Relaxed surfaces of Rh4Zn3Al (I4/mmm)

Miller indices refer to the conventional cell with roughly a = 4.2 Å, c = 11.9 Å. A slab's termination, or an adsorbate's site, needn't be the most stable one. Unless it was free, the lattice is the bulk crystal's, which may come from another functional.

A (114) slab (5 Al, 20 Rh and 15 Zn atoms), relaxed in r2SCAN:
40
Lattice="5.9593 0 0 2.9796 8.4336 0 0 0 22.7957" pbc="T T F"
Zn 5.959 0.02 7.107
Zn 2.98 4.197 7.113
Zn 5.959 4.223 7.135
Rh 1.504 2.079 7.246
Rh 4.455 2.079 7.246
Rh 4.447 6.352 7.255
Rh 7.472 6.352 7.255
Al 5.959 8.43 7.259
Zn 2.98 2.117 9.315
Zn 5.959 2.109 9.291
Rh 4.468 4.23 9.291
Rh 7.45 4.23 9.291
Al 2.98 6.323 9.299
Zn 5.959 6.33 9.293
Rh 4.452 8.426 9.297
Rh 7.467 8.426 9.297
Zn 2.98 0 11.374
Zn 5.959 0.012 11.422
Rh 1.487 2.13 11.414
Rh 4.472 2.13 11.414
Zn 2.98 4.223 11.398
Al 5.959 4.223 11.398
Rh 4.472 6.316 11.382
Rh 7.446 6.316 11.382
Rh 1.508 0.019 13.499
Rh 4.452 0.019 13.499
Al 2.98 2.122 13.497
Zn 5.959 2.115 13.503
Rh 1.491 4.216 13.505
Rh 4.468 4.216 13.505
Zn 2.98 6.329 13.48
Zn 5.959 6.337 13.504
Al 5.959 0.015 15.537
Rh 1.512 2.094 15.54
Rh 4.447 2.094 15.54
Rh 4.455 6.366 15.55
Rh 7.463 6.366 15.55
Zn 2.98 4.249 15.683
Zn 5.959 4.223 15.661
Zn 5.959 8.426 15.689

A (114) slab with H added as an adsorbate (10 Al, 1 H, 40 Rh and 30 Zn atoms), relaxed in r2SCAN with the first 48 atoms held:
81
Lattice="2.9796 8.4336 0 -11.9185 0 0 0 0 22.7957" pbc="T T F"
Zn -5.959 0.02 5.857
Zn 0 0.02 5.857
Zn -8.939 4.197 5.863
Zn -5.959 4.223 5.885
Zn -2.98 4.197 5.863
Zn 0 4.223 5.885
Rh -10.414 2.079 5.996
Rh -7.463 2.079 5.996
Rh -4.455 2.079 5.996
Rh -1.504 2.079 5.996
Rh -7.472 6.352 6.005
Rh -4.447 6.352 6.005
Rh -1.512 6.352 6.005
Rh 1.512 6.352 6.005
Al -5.959 8.43 6.009
Al 0 8.43 6.009
Zn -5.959 2.109 8.041
Zn 0 2.109 8.041
Rh -7.45 4.23 8.041
Rh -4.468 4.23 8.041
Rh -1.491 4.23 8.041
Rh 1.491 4.23 8.041
Al -8.939 6.323 8.049
Zn -5.959 6.33 8.043
Al -2.98 6.323 8.049
Zn 0 6.33 8.043
Rh -7.467 8.426 8.047
Rh -4.452 8.426 8.047
Rh -1.508 8.426 8.047
Rh 1.508 8.426 8.047
Zn -8.939 2.117 8.065
Zn -2.98 2.117 8.065
Zn -8.939 0 10.124
Zn -2.98 0 10.124
Zn -8.939 4.223 10.148
Al -5.959 4.223 10.148
Zn -2.98 4.223 10.148
Al 0 4.223 10.148
Rh -7.446 6.316 10.132
Rh -4.472 6.316 10.132
Rh -1.487 6.316 10.132
Rh 1.487 6.316 10.132
Zn -5.959 0.012 10.172
Zn 0 0.012 10.172
Rh -10.431 2.13 10.164
Rh -7.446 2.13 10.164
Rh -4.472 2.13 10.164
Rh -1.487 2.13 10.164
Rh -10.41 0.021 12.243
Rh -7.466 0.022 12.243
Al -8.936 2.121 12.243
Al -2.983 2.124 12.248
Rh -7.45 4.218 12.249
Rh -4.469 4.218 12.249
Zn -8.946 6.331 12.225
Zn -2.972 6.329 12.225
Rh -4.452 0.02 12.253
Rh -1.509 0.022 12.253
Zn -5.961 2.119 12.251
Zn 0.002 2.117 12.254
Rh -10.427 4.215 12.257
Rh -1.49 4.215 12.257
Zn -5.959 6.339 12.256
Zn 0.001 6.338 12.277
Al -5.971 0.033 14.283
Al 0.011 0.039 14.283
Rh -10.393 2.096 14.289
Rh -7.474 2.099 14.289
Rh -4.456 2.1 14.29
Rh -1.514 2.099 14.29
Rh -7.484 6.372 14.289
Rh -4.433 6.367 14.288
Zn -2.984 0.01 14.438
Zn -8.93 4.244 14.433
Zn -5.963 4.236 14.408
Zn -2.991 4.238 14.434
Zn 0.005 4.203 14.41
Rh -1.516 6.364 14.361
Rh 1.516 6.371 14.36
Zn -5.954 8.418 14.435
H 0 6.269 15.207

A (114) slab with H added as an adsorbate (10 Al, 1 H, 40 Rh and 30 Zn atoms), relaxed in r2SCAN with the first 48 atoms held:
81
Lattice="2.9796 8.4336 0 -11.9185 0 0 0 0 22.7957" pbc="T T F"
Zn -5.959 0.02 5.857
Zn 0 0.02 5.857
Zn -8.939 4.197 5.863
Zn -5.959 4.223 5.885
Zn -2.98 4.197 5.863
Zn 0 4.223 5.885
Rh -10.414 2.079 5.996
Rh -7.463 2.079 5.996
Rh -4.455 2.079 5.996
Rh -1.504 2.079 5.996
Rh -7.472 6.352 6.005
Rh -4.447 6.352 6.005
Rh -1.512 6.352 6.005
Rh 1.512 6.352 6.005
Al -5.959 8.43 6.009
Al 0 8.43 6.009
Zn -5.959 2.109 8.041
Zn 0 2.109 8.041
Rh -7.45 4.23 8.041
Rh -4.468 4.23 8.041
Rh -1.491 4.23 8.041
Rh 1.491 4.23 8.041
Al -8.939 6.323 8.049
Zn -5.959 6.33 8.043
Al -2.98 6.323 8.049
Zn 0 6.33 8.043
Rh -7.467 8.426 8.047
Rh -4.452 8.426 8.047
Rh -1.508 8.426 8.047
Rh 1.508 8.426 8.047
Zn -8.939 2.117 8.065
Zn -2.98 2.117 8.065
Zn -8.939 0 10.124
Zn -2.98 0 10.124
Zn -8.939 4.223 10.148
Al -5.959 4.223 10.148
Zn -2.98 4.223 10.148
Al 0 4.223 10.148
Rh -7.446 6.316 10.132
Rh -4.472 6.316 10.132
Rh -1.487 6.316 10.132
Rh 1.487 6.316 10.132
Zn -5.959 0.012 10.172
Zn 0 0.012 10.172
Rh -10.431 2.13 10.164
Rh -7.446 2.13 10.164
Rh -4.472 2.13 10.164
Rh -1.487 2.13 10.164
Rh -4.451 0.019 12.243
Rh -1.51 0.019 12.242
Zn -5.964 2.118 12.249
Zn 0.004 2.115 12.248
Rh -4.467 4.219 12.249
Rh -1.491 4.216 12.248
Zn -8.942 6.328 12.232
Zn -2.977 6.329 12.229
Zn -0.003 6.338 12.25
Rh -10.41 0.02 12.254
Rh -7.466 0.023 12.254
Al -8.939 2.124 12.269
Al -2.98 2.123 12.25
Rh -7.45 4.218 12.259
Rh 1.489 4.217 12.259
Zn -5.957 6.34 12.254
Rh -10.422 2.085 14.348
Rh -4.465 2.094 14.283
Rh -1.495 2.087 14.284
Rh -7.46 6.361 14.297
Rh -4.448 6.362 14.297
Rh -1.499 6.36 14.298
Rh 1.489 6.362 14.298
Al -2.965 8.433 14.283
Al 2.965 8.426 14.283
Zn -2.985 0.001 14.436
Rh -7.454 2.092 14.35
Zn -5.947 4.232 14.411
Zn -2.977 4.236 14.432
Zn -0.011 4.223 14.41
Zn -8.944 4.26 14.438
Zn -5.955 8.415 14.443
H -8.94 2.222 15.252

A (114) slab with S added as an adsorbate (10 Al, 40 Rh, 1 S and 30 Zn atoms), relaxed in r2SCAN with the first 48 atoms held:
81
Lattice="2.9796 8.4336 0 -11.9185 0 0 0 0 22.7957" pbc="T T F"
Zn -5.959 0.02 5.857
Zn 0 0.02 5.857
Zn -8.939 4.197 5.863
Zn -5.959 4.223 5.885
Zn -2.98 4.197 5.863
Zn 0 4.223 5.885
Rh -10.414 2.079 5.996
Rh -7.463 2.079 5.996
Rh -4.455 2.079 5.996
Rh -1.504 2.079 5.996
Rh -7.472 6.352 6.005
Rh -4.447 6.352 6.005
Rh -1.512 6.352 6.005
Rh 1.512 6.352 6.005
Al -5.959 8.43 6.009
Al 0 8.43 6.009
Zn -5.959 2.109 8.041
Zn 0 2.109 8.041
Rh -7.45 4.23 8.041
Rh -4.468 4.23 8.041
Rh -1.491 4.23 8.041
Rh 1.491 4.23 8.041
Al -8.939 6.323 8.049
Zn -5.959 6.33 8.043
Al -2.98 6.323 8.049
Zn 0 6.33 8.043
Rh -7.467 8.426 8.047
Rh -4.452 8.426 8.047
Rh -1.508 8.426 8.047
Rh 1.508 8.426 8.047
Zn -8.939 2.117 8.065
Zn -2.98 2.117 8.065
Zn -8.939 0 10.124
Zn -2.98 0 10.124
Zn -8.939 4.223 10.148
Al -5.959 4.223 10.148
Zn -2.98 4.223 10.148
Al 0 4.223 10.148
Rh -7.446 6.316 10.132
Rh -4.472 6.316 10.132
Rh -1.487 6.316 10.132
Rh 1.487 6.316 10.132
Zn -5.959 0.012 10.172
Zn 0 0.012 10.172
Rh -10.431 2.13 10.164
Rh -7.446 2.13 10.164
Rh -4.472 2.13 10.164
Rh -1.487 2.13 10.164
Rh -7.463 0.023 12.24
Rh -4.455 0.019 12.242
Al -8.933 2.123 12.24
Zn -5.956 2.114 12.247
Al -2.986 2.122 12.235
Rh -4.469 4.216 12.245
Rh -1.495 4.219 12.242
Zn -5.958 6.343 12.239
Zn -2.983 6.33 12.236
Zn -0.001 6.34 12.243
Rh -10.418 0.009 12.28
Rh -1.502 0.01 12.281
Zn -0.003 2.119 12.255
Rh -7.434 4.229 12.252
Rh 1.48 4.233 12.252
Zn -8.937 6.322 12.261
Al -5.955 -0.001 14.293
Al -0.006 0.167 14.314
Rh -10.383 2.148 14.278
Rh -7.456 2.093 14.284
Rh -4.445 2.095 14.283
Rh -1.554 2.155 14.282
Rh -4.49 6.377 14.293
Rh -1.485 6.364 14.293
Zn -8.923 0.023 14.427
Zn -2.997 0.006 14.427
Zn -8.909 4.225 14.423
Zn -5.945 4.202 14.414
Zn -0.012 4.217 14.42
Zn -3.01 4.288 14.437
Rh -7.424 6.336 14.386
Rh 1.479 6.324 14.381
S -8.938 7.01 15.966

A (114) slab with S added as an adsorbate (10 Al, 40 Rh, 1 S and 30 Zn atoms), relaxed in r2SCAN with the first 48 atoms held:
81
Lattice="2.9796 8.4336 0 -11.9185 0 0 0 0 22.7957" pbc="T T F"
Zn -5.959 0.02 5.857
Zn 0 0.02 5.857
Zn -8.939 4.197 5.863
Zn -5.959 4.223 5.885
Zn -2.98 4.197 5.863
Zn 0 4.223 5.885
Rh -10.414 2.079 5.996
Rh -7.463 2.079 5.996
Rh -4.455 2.079 5.996
Rh -1.504 2.079 5.996
Rh -7.472 6.352 6.005
Rh -4.447 6.352 6.005
Rh -1.512 6.352 6.005
Rh 1.512 6.352 6.005
Al -5.959 8.43 6.009
Al 0 8.43 6.009
Zn -5.959 2.109 8.041
Zn 0 2.109 8.041
Rh -7.45 4.23 8.041
Rh -4.468 4.23 8.041
Rh -1.491 4.23 8.041
Rh 1.491 4.23 8.041
Al -8.939 6.323 8.049
Zn -5.959 6.33 8.043
Al -2.98 6.323 8.049
Zn 0 6.33 8.043
Rh -7.467 8.426 8.047
Rh -4.452 8.426 8.047
Rh -1.508 8.426 8.047
Rh 1.508 8.426 8.047
Zn -8.939 2.117 8.065
Zn -2.98 2.117 8.065
Zn -8.939 0 10.124
Zn -2.98 0 10.124
Zn -8.939 4.223 10.148
Al -5.959 4.223 10.148
Zn -2.98 4.223 10.148
Al 0 4.223 10.148
Rh -7.446 6.316 10.132
Rh -4.472 6.316 10.132
Rh -1.487 6.316 10.132
Rh 1.487 6.316 10.132
Zn -5.959 0.012 10.172
Zn 0 0.012 10.172
Rh -10.431 2.13 10.164
Rh -7.446 2.13 10.164
Rh -4.472 2.13 10.164
Rh -1.487 2.13 10.164
Rh -10.409 0.019 12.24
Rh -7.467 0.018 12.242
Al -8.935 2.121 12.237
Zn -5.96 2.111 12.246
Al -2.984 2.123 12.242
Rh -7.443 4.211 12.243
Rh -4.476 4.214 12.241
Zn -8.93 6.323 12.214
Zn -2.987 6.323 12.212
Zn 0.002 2.118 12.26
Rh -1.487 4.231 12.279
Rh 1.49 4.227 12.283
Zn -5.959 6.337 12.259
Zn 0 6.34 12.275
Rh -1.48 8.432 12.257
Rh 1.478 8.432 12.256
Al -11.902 0.032 14.29
Al -5.977 0.033 14.288
Rh -10.373 2.055 14.289
Rh -7.474 2.087 14.283
Rh -4.463 2.089 14.284
Rh -1.526 2.062 14.283
Rh -7.483 6.362 14.292
Rh -4.428 6.351 14.29
Zn -2.998 0.02 14.436
Zn 0.006 4.105 14.443
Zn -8.901 4.225 14.426
Zn -5.965 4.227 14.416
Zn -3.017 4.213 14.422
Rh -1.54 6.365 14.393
Rh 1.535 6.377 14.389
Zn -5.941 8.394 14.444
S 0.002 5.962 15.968

A (114) slab with S added as an adsorbate (10 Al, 40 Rh, 1 S and 30 Zn atoms), relaxed in r2SCAN with the first 48 atoms held:
81
Lattice="2.9796 8.4336 0 -11.9185 0 0 0 0 22.7957" pbc="T T F"
Zn -5.959 0.02 5.857
Zn 0 0.02 5.857
Zn -8.939 4.197 5.863
Zn -5.959 4.223 5.885
Zn -2.98 4.197 5.863
Zn 0 4.223 5.885
Rh -10.414 2.079 5.996
Rh -7.463 2.079 5.996
Rh -4.455 2.079 5.996
Rh -1.504 2.079 5.996
Rh -7.472 6.352 6.005
Rh -4.447 6.352 6.005
Rh -1.512 6.352 6.005
Rh 1.512 6.352 6.005
Al -5.959 8.43 6.009
Al 0 8.43 6.009
Zn -5.959 2.109 8.041
Zn 0 2.109 8.041
Rh -7.45 4.23 8.041
Rh -4.468 4.23 8.041
Rh -1.491 4.23 8.041
Rh 1.491 4.23 8.041
Al -8.939 6.323 8.049
Zn -5.959 6.33 8.043
Al -2.98 6.323 8.049
Zn 0 6.33 8.043
Rh -7.467 8.426 8.047
Rh -4.452 8.426 8.047
Rh -1.508 8.426 8.047
Rh 1.508 8.426 8.047
Zn -8.939 2.117 8.065
Zn -2.98 2.117 8.065
Zn -8.939 0 10.124
Zn -2.98 0 10.124
Zn -8.939 4.223 10.148
Al -5.959 4.223 10.148
Zn -2.98 4.223 10.148
Al 0 4.223 10.148
Rh -7.446 6.316 10.132
Rh -4.472 6.316 10.132
Rh -1.487 6.316 10.132
Rh 1.487 6.316 10.132
Zn -5.959 0.012 10.172
Zn 0 0.012 10.172
Rh -10.431 2.13 10.164
Rh -7.446 2.13 10.164
Rh -4.472 2.13 10.164
Rh -1.487 2.13 10.164
Rh -4.449 0.019 12.243
Rh -1.511 0.018 12.241
Zn -5.951 2.12 12.241
Zn -0.009 2.118 12.243
Rh -4.463 4.221 12.242
Rh -1.496 4.219 12.243
Zn -8.943 6.322 12.237
Zn -5.958 6.34 12.247
Zn -2.977 6.334 12.223
Zn 0 6.333 12.244
Rh -10.414 0.042 12.262
Rh -7.462 0.042 12.262
Al -8.939 2.119 12.259
Al -2.98 2.123 12.252
Rh -10.425 4.196 12.287
Rh -7.454 4.195 12.285
Rh -4.469 2.102 14.288
Rh -1.499 2.09 14.289
Rh -7.452 6.392 14.288
Rh -4.442 6.36 14.29
Rh -1.498 6.362 14.29
Rh 1.471 6.397 14.298
Al -2.96 8.426 14.29
Al 2.961 8.429 14.294
Zn -2.999 0.016 14.448
Rh -10.439 2.065 14.379
Rh -7.434 2.077 14.382
Zn -5.925 4.247 14.401
Zn -2.974 4.236 14.44
Zn -0.036 4.233 14.404
Zn -5.941 8.395 14.446
Zn -8.944 4.345 14.471
S -8.941 2.516 16.002

A (100) slab (5 Al, 20 Rh and 15 Zn atoms), relaxed in r2SCAN:
40
Lattice="4.2138 0 0 0 11.9353 0 0 0 22.7677" pbc="T T F"
Zn 0 0 7.09
Zn 0 2.966 7.124
Zn 0 8.97 7.124
Rh 2.107 4.492 7.22
Al 0 5.968 7.228
Rh 2.107 7.443 7.22
Rh 2.107 1.465 7.261
Rh 2.107 10.47 7.261
Al 2.107 0 9.293
Rh 0 1.471 9.27
Zn 2.107 2.995 9.283
Rh 0 4.483 9.294
Zn 2.107 5.968 9.286
Rh 0 7.452 9.294
Zn 2.107 8.94 9.283
Rh 0 10.464 9.27
Zn 0 0 11.384
Rh 2.107 1.474 11.384
Zn 0 2.953 11.384
Rh 2.107 4.485 11.384
Al 0 5.968 11.384
Rh 2.107 7.45 11.384
Zn 0 8.982 11.384
Rh 2.107 10.461 11.384
Al 2.107 0 13.475
Rh 0 1.471 13.498
Zn 2.107 2.995 13.485
Rh 0 4.483 13.474
Zn 2.107 5.968 13.482
Rh 0 7.452 13.474
Zn 2.107 8.94 13.485
Rh 0 10.464 13.498
Rh 2.107 1.465 15.507
Rh 2.107 4.492 15.547
Al 0 5.968 15.54
Rh 2.107 7.443 15.547
Rh 2.107 10.47 15.507
Zn 0 2.966 15.644
Zn 0 8.97 15.644
Zn 0 0 15.678

A (100) slab with H added as an adsorbate (10 Al, 1 H, 40 Rh and 30 Zn atoms), relaxed in r2SCAN with the first 48 atoms held:
81
Lattice="8.4277 0 0 0 11.9353 0 0 0 22.7677" pbc="T T F"
Zn 0 0 5.84
Zn 4.214 0 5.84
Zn 0 2.966 5.874
Zn 4.214 2.966 5.874
Zn 0 8.97 5.874
Zn 4.214 8.97 5.874
Rh 2.107 1.465 6.011
Rh 6.321 1.465 6.011
Rh 2.107 4.492 5.97
Rh 6.321 4.492 5.97
Al 0 5.968 5.978
Al 4.214 5.968 5.978
Rh 2.107 7.443 5.97
Rh 6.321 7.443 5.97
Rh 2.107 10.47 6.011
Rh 6.321 10.47 6.011
Al 2.107 0 8.043
Al 6.321 0 8.043
Rh 0 1.471 8.02
Rh 4.214 1.471 8.02
Zn 2.107 2.995 8.033
Zn 6.321 2.995 8.033
Rh 0 4.483 8.044
Rh 4.214 4.483 8.044
Zn 2.107 5.968 8.036
Zn 6.321 5.968 8.036
Rh 0 7.452 8.044
Rh 4.214 7.452 8.044
Zn 2.107 8.94 8.033
Zn 6.321 8.94 8.033
Rh 0 10.464 8.02
Rh 4.214 10.464 8.02
Zn 0 0 10.134
Zn 4.214 0 10.134
Rh 2.107 1.474 10.134
Rh 6.321 1.474 10.134
Zn 0 2.953 10.134
Zn 4.214 2.953 10.134
Rh 2.107 4.485 10.134
Rh 6.321 4.485 10.134
Al 0 5.968 10.134
Al 4.214 5.968 10.134
Rh 2.107 7.45 10.134
Rh 6.321 7.45 10.134
Zn 0 8.982 10.134
Zn 4.214 8.982 10.134
Rh 2.107 10.461 10.134
Rh 6.321 10.461 10.134
Al 2.11 0 12.23
Al 6.323 0 12.222
Rh 0.002 1.468 12.244
Rh 4.218 1.468 12.243
Zn 2.109 3.001 12.235
Zn 6.324 2.991 12.234
Rh 0.003 4.482 12.226
Rh 4.216 4.481 12.225
Zn 6.323 5.968 12.232
Rh 0.003 7.453 12.226
Rh 4.216 7.454 12.225
Zn 2.109 8.934 12.235
Zn 6.324 8.944 12.234
Rh 0.002 10.467 12.244
Rh 4.218 10.467 12.243
Zn 2.111 5.968 12.25
Rh 2.111 1.483 14.253
Rh 6.323 1.457 14.255
Rh 6.323 4.487 14.299
Al 4.239 5.968 14.282
Al 8.4 5.968 14.277
Rh 6.323 7.448 14.299
Rh 2.111 10.453 14.253
Rh 6.323 10.478 14.255
Zn 0.015 0 14.43
Zn 4.206 0 14.429
Zn 4.224 2.954 14.391
Zn 8.423 2.953 14.394
Rh 2.11 4.5 14.358
Rh 2.11 7.436 14.358
Zn 4.224 8.981 14.391
Zn 8.423 8.983 14.394
H 1.856 5.968 15.278

A (100) slab with H added as an adsorbate (10 Al, 1 H, 40 Rh and 30 Zn atoms), relaxed in r2SCAN with the first 48 atoms held:
81
Lattice="8.4277 0 0 0 11.9353 0 0 0 22.7677" pbc="T T F"
Zn 0 0 5.84
Zn 4.214 0 5.84
Zn 0 2.966 5.874
Zn 4.214 2.966 5.874
Zn 0 8.97 5.874
Zn 4.214 8.97 5.874
Rh 2.107 1.465 6.011
Rh 6.321 1.465 6.011
Rh 2.107 4.492 5.97
Rh 6.321 4.492 5.97
Al 0 5.968 5.978
Al 4.214 5.968 5.978
Rh 2.107 7.443 5.97
Rh 6.321 7.443 5.97
Rh 2.107 10.47 6.011
Rh 6.321 10.47 6.011
Al 2.107 0 8.043
Al 6.321 0 8.043
Rh 0 1.471 8.02
Rh 4.214 1.471 8.02
Zn 2.107 2.995 8.033
Zn 6.321 2.995 8.033
Rh 0 4.483 8.044
Rh 4.214 4.483 8.044
Zn 2.107 5.968 8.036
Zn 6.321 5.968 8.036
Rh 0 7.452 8.044
Rh 4.214 7.452 8.044
Zn 2.107 8.94 8.033
Zn 6.321 8.94 8.033
Rh 0 10.464 8.02
Rh 4.214 10.464 8.02
Zn 0 0 10.134
Zn 4.214 0 10.134
Rh 2.107 1.474 10.134
Rh 6.321 1.474 10.134
Zn 0 2.953 10.134
Zn 4.214 2.953 10.134
Rh 2.107 4.485 10.134
Rh 6.321 4.485 10.134
Al 0 5.968 10.134
Al 4.214 5.968 10.134
Rh 2.107 7.45 10.134
Rh 6.321 7.45 10.134
Zn 0 8.982 10.134
Zn 4.214 8.982 10.134
Rh 2.107 10.461 10.134
Rh 6.321 10.461 10.134
Al 2.107 0.002 12.211
Zn 6.321 2.996 12.234
Rh 0.001 4.485 12.229
Rh 4.214 4.485 12.227
Zn 2.107 5.962 12.226
Zn 6.321 5.972 12.23
Rh 0 7.452 12.218
Rh 4.214 7.452 12.218
Zn 2.107 8.941 12.238
Zn 6.321 8.941 12.227
Rh 4.216 10.466 12.244
Rh 8.426 10.466 12.244
Al 6.321 11.932 12.228
Rh 0.002 1.469 12.255
Rh 4.212 1.469 12.254
Zn 2.107 2.992 12.261
Rh 2.108 10.504 14.244
Rh 2.108 1.451 14.334
Rh 6.323 1.469 14.256
Rh 6.321 4.5 14.297
Al 4.234 5.986 14.289
Al 8.409 5.985 14.289
Rh 2.108 7.418 14.289
Rh 6.321 7.46 14.295
Rh 6.321 10.453 14.256
Zn 4.226 2.966 14.398
Zn 8.419 2.968 14.397
Rh 2.111 4.514 14.361
Zn 0.019 8.976 14.392
Zn 4.196 8.976 14.392
Zn 4.232 11.926 14.432
Zn 8.411 11.925 14.431
H 2.107 2.991 15.175

A (100) slab with S added as an adsorbate (10 Al, 40 Rh, 1 S and 30 Zn atoms), relaxed in r2SCAN with the first 48 atoms held:
81
Lattice="8.4277 0 0 0 11.9353 0 0 0 22.7677" pbc="T T F"
Zn 0 0 5.84
Zn 4.214 0 5.84
Zn 0 2.966 5.874
Zn 4.214 2.966 5.874
Zn 0 8.97 5.874
Zn 4.214 8.97 5.874
Rh 2.107 1.465 6.011
Rh 6.321 1.465 6.011
Rh 2.107 4.492 5.97
Rh 6.321 4.492 5.97
Al 0 5.968 5.978
Al 4.214 5.968 5.978
Rh 2.107 7.443 5.97
Rh 6.321 7.443 5.97
Rh 2.107 10.47 6.011
Rh 6.321 10.47 6.011
Al 2.107 0 8.043
Al 6.321 0 8.043
Rh 0 1.471 8.02
Rh 4.214 1.471 8.02
Zn 2.107 2.995 8.033
Zn 6.321 2.995 8.033
Rh 0 4.483 8.044
Rh 4.214 4.483 8.044
Zn 2.107 5.968 8.036
Zn 6.321 5.968 8.036
Rh 0 7.452 8.044
Rh 4.214 7.452 8.044
Zn 2.107 8.94 8.033
Zn 6.321 8.94 8.033
Rh 0 10.464 8.02
Rh 4.214 10.464 8.02
Zn 0 0 10.134
Zn 4.214 0 10.134
Rh 2.107 1.474 10.134
Rh 6.321 1.474 10.134
Zn 0 2.953 10.134
Zn 4.214 2.953 10.134
Rh 2.107 4.485 10.134
Rh 6.321 4.485 10.134
Al 0 5.968 10.134
Al 4.214 5.968 10.134
Rh 2.107 7.45 10.134
Rh 6.321 7.45 10.134
Zn 0 8.982 10.134
Zn 4.214 8.982 10.134
Rh 2.107 10.461 10.134
Rh 6.321 10.461 10.134
Al 2.104 0 12.225
Al 6.323 0 12.223
Rh 4.216 1.463 12.24
Rh 8.424 1.467 12.242
Zn 2.109 2.991 12.238
Zn 6.313 2.99 12.223
Rh 0.009 4.469 12.22
Zn 6.324 5.968 12.235
Rh 0.009 7.466 12.22
Zn 2.109 8.944 12.238
Zn 6.313 8.945 12.223
Rh 4.216 10.473 12.24
Rh 8.424 10.468 12.242
Rh 4.2 4.489 12.251
Zn 2.094 5.968 12.255
Rh 4.2 7.446 12.251
Rh 2.118 1.461 14.259
Rh 6.326 1.469 14.252
Rh 6.377 4.455 14.292
Al 4.381 5.968 14.309
Al 8.386 5.968 14.259
Rh 6.377 7.48 14.292
Rh 2.118 10.474 14.259
Rh 6.326 10.467 14.252
Zn 0.005 0 14.427
Zn 4.223 0 14.439
Zn 0.021 2.932 14.402
Zn 4.217 2.943 14.378
Rh 2.067 4.502 14.382
Rh 2.067 7.433 14.382
Zn 0.021 9.004 14.402
Zn 4.217 8.992 14.378
S 2.842 5.968 15.985

A (100) slab with S added as an adsorbate (10 Al, 40 Rh, 1 S and 30 Zn atoms), relaxed in r2SCAN with the first 48 atoms held:
81
Lattice="8.4277 0 0 0 11.9353 0 0 0 22.7677" pbc="T T F"
Zn 0 0 5.84
Zn 4.214 0 5.84
Zn 0 2.966 5.874
Zn 4.214 2.966 5.874
Zn 0 8.97 5.874
Zn 4.214 8.97 5.874
Rh 2.107 1.465 6.011
Rh 6.321 1.465 6.011
Rh 2.107 4.492 5.97
Rh 6.321 4.492 5.97
Al 0 5.968 5.978
Al 4.214 5.968 5.978
Rh 2.107 7.443 5.97
Rh 6.321 7.443 5.97
Rh 2.107 10.47 6.011
Rh 6.321 10.47 6.011
Al 2.107 0 8.043
Al 6.321 0 8.043
Rh 0 1.471 8.02
Rh 4.214 1.471 8.02
Zn 2.107 2.995 8.033
Zn 6.321 2.995 8.033
Rh 0 4.483 8.044
Rh 4.214 4.483 8.044
Zn 2.107 5.968 8.036
Zn 6.321 5.968 8.036
Rh 0 7.452 8.044
Rh 4.214 7.452 8.044
Zn 2.107 8.94 8.033
Zn 6.321 8.94 8.033
Rh 0 10.464 8.02
Rh 4.214 10.464 8.02
Zn 0 0 10.134
Zn 4.214 0 10.134
Rh 2.107 1.474 10.134
Rh 6.321 1.474 10.134
Zn 0 2.953 10.134
Zn 4.214 2.953 10.134
Rh 2.107 4.485 10.134
Rh 6.321 4.485 10.134
Al 0 5.968 10.134
Al 4.214 5.968 10.134
Rh 2.107 7.45 10.134
Rh 6.321 7.45 10.134
Zn 0 8.982 10.134
Zn 4.214 8.982 10.134
Rh 2.107 10.461 10.134
Rh 6.321 10.461 10.134
Al 2.11 0.009 12.218
Al 6.318 0.009 12.218
Rh 0 1.473 12.237
Rh 4.214 1.47 12.24
Zn 2.113 2.991 12.225
Zn 6.315 2.991 12.225
Rh 0 4.461 12.194
Rh 4.214 4.489 12.219
Zn 2.109 5.982 12.249
Zn 6.319 5.982 12.249
Rh 0 7.442 12.236
Rh 0 10.477 12.236
Rh 4.214 10.466 12.244
Rh 4.214 7.459 12.267
Zn 2.105 8.924 12.262
Zn 6.323 8.924 12.262
Rh 2.163 10.517 14.246
Rh 6.265 10.517 14.246
Rh 2.091 1.475 14.258
Rh 6.337 1.475 14.258
Rh 2.156 4.463 14.287
Rh 6.271 4.463 14.287
Al 0 5.766 14.261
Al 4.214 5.998 14.283
Zn 0 0.011 14.427
Zn 4.214 0.057 14.443
Zn 4.214 2.922 14.403
Zn 0 2.961 14.398
Rh 2.024 7.425 14.385
Rh 6.403 7.425 14.385
Zn 4.214 8.939 14.386
Zn 0 9.185 14.382
S 0 7.427 15.845
